Relaxed structures: SrLaAg2Ge2

Films of SrLaAg2Ge2 with (11-20) faces were cut to different thicknesses. Each has the bulk's composition, and bare surfaces. Indices refer to the conventional cell of the ordered crystal (P-3m1). The in-plane lattice was held at the bulk's, and all atoms relaxed.

The (11-20) surface of SrLaAg2Ge2 (P-3m1), 4.5 Å film, relaxed in r2SCAN:
12
Lattice="8.5564 0 0 0 7.7912 0 0 0 15.2657" pbc="T T F"
Ag 3.076 0.794 6.292
La 4.278 3.896 6.338
Ag 5.48 6.997 6.292
Ge 6.226 1.644 6.91
Ge 2.33 6.147 6.91
Sr 0 3.896 7.029
Sr 0 0 8.237
Ge 2.33 2.251 8.355
Ge 6.226 5.54 8.355
La 4.278 0 8.928
Ag 5.48 3.101 8.973
Ag 3.076 4.69 8.973

The (11-20) surface of SrLaAg2Ge2 (P-3m1), 4.5 Å film, relaxed in PBEsol:
12
Lattice="8.0378 0 0 0 7.8484 0 0 0 15.2657" pbc="T T F"
La 4.019 3.924 6.244
Ag 2.931 0.927 6.408
Ag 5.107 6.921 6.408
Ge 5.77 1.569 6.738
Ge 2.268 6.279 6.738
Sr 0 3.924 7.066
Sr 0 0 8.2
Ge 2.268 2.355 8.528
Ge 5.77 5.494 8.528
Ag 5.107 2.997 8.857
Ag 2.931 4.851 8.857
La 4.019 0 9.022

The (11-20) surface of SrLaAg2Ge2 (P-3m1), 6.8 Å film, relaxed in r2SCAN:
18
Lattice="8.5564 0 0 0 7.7912 0 0 0 17.5314" pbc="T T F"
Ge 6.133 1.507 6.416
Ge 2.424 6.284 6.416
Sr 0 3.896 6.608
Ag 2.193 1.026 6.67
La 4.278 3.896 6.7
Ag 6.364 6.765 6.67
Sr 0 0 8.766
La 4.278 0 8.766
Ag 6.44 2.515 8.766
Ge 2.216 2.67 8.766
Ge 6.34 5.121 8.766
Ag 2.116 5.276 8.766
La 4.278 3.896 10.831
Ag 2.193 1.026 10.861
Sr 0 3.896 10.924
Ag 6.364 6.765 10.861
Ge 6.133 1.507 11.115
Ge 2.424 6.284 11.115

The (11-20) surface of SrLaAg2Ge2 (P-3m1), 6.8 Å film, relaxed in PBEsol:
18
Lattice="8.0378 0 0 0 7.8484 0 0 0 17.5314" pbc="T T F"
Ge 5.653 1.439 6.421
Ge 2.385 6.409 6.421
Sr 0 3.924 6.501
Ag 2.187 1.113 6.617
Ag 5.85 6.735 6.617
La 4.019 3.924 6.729
Sr 0 0 8.766
La 4.019 0 8.766
Ag 6.098 2.537 8.766
Ge 1.965 2.696 8.766
Ge 6.073 5.152 8.766
Ag 1.94 5.312 8.766
La 4.019 3.924 10.802
Ag 2.187 1.113 10.915
Ag 5.85 6.735 10.915
Sr 0 3.924 11.031
Ge 5.653 1.439 11.11
Ge 2.385 6.409 11.11

The (11-20) surface of SrLaAg2Ge2 (P-3m1), 9.1 Å film, relaxed in r2SCAN:
24
Lattice="8.5564 0 0 0 7.7912 0 0 0 19.7971" pbc="T T F"
Ag 3.071 0.911 6.487
Ge 6.103 1.576 6.502
Ge 2.454 6.215 6.502
Ag 5.485 6.88 6.487
Sr 0 3.896 6.596
La 4.278 3.896 6.668
Sr 0 0 8.435
Ge 2.206 2.523 8.57
Ge 6.35 5.268 8.57
Ag 6.506 2.572 8.892
Ag 2.05 5.22 8.892
La 4.278 0 9.077
La 4.278 3.896 10.72
Ag 2.05 1.324 10.905
Ag 6.506 6.467 10.905
Ge 6.35 1.373 11.227
Ge 2.206 6.418 11.227
Sr 0 3.896 11.362
La 4.278 0 13.129
Sr 0 0 13.201
Ge 2.454 2.32 13.296
Ag 5.485 2.984 13.31
Ag 3.071 4.807 13.31
Ge 6.103 5.471 13.296

The (11-20) surface of SrLaAg2Ge2 (P-3m1), 9.1 Å film, relaxed in PBEsol:
24
Lattice="8.0378 0 0 0 7.8484 0 0 0 19.7971" pbc="T T F"
Ag 2.885 0.974 6.534
Ge 5.686 1.532 6.532
Sr 0 3.924 6.491
Ge 2.352 6.317 6.532
Ag 5.153 6.874 6.534
La 4.019 3.924 6.737
Sr 0 0 8.365
Ge 1.998 2.552 8.613
Ge 6.04 5.296 8.613
Ag 6.236 2.615 8.871
Ag 1.802 5.233 8.871
La 4.019 0 9.12
La 4.019 3.924 10.677
Ag 1.802 1.309 10.927
Ag 6.236 6.539 10.927
Ge 6.04 1.372 11.184
Ge 1.998 6.477 11.184
Sr 0 3.924 11.432
La 4.019 0 13.06
Sr 0 0 13.306
Ge 2.352 2.393 13.265
Ag 5.153 2.95 13.264
Ag 2.885 4.898 13.264
Ge 5.686 5.456 13.265
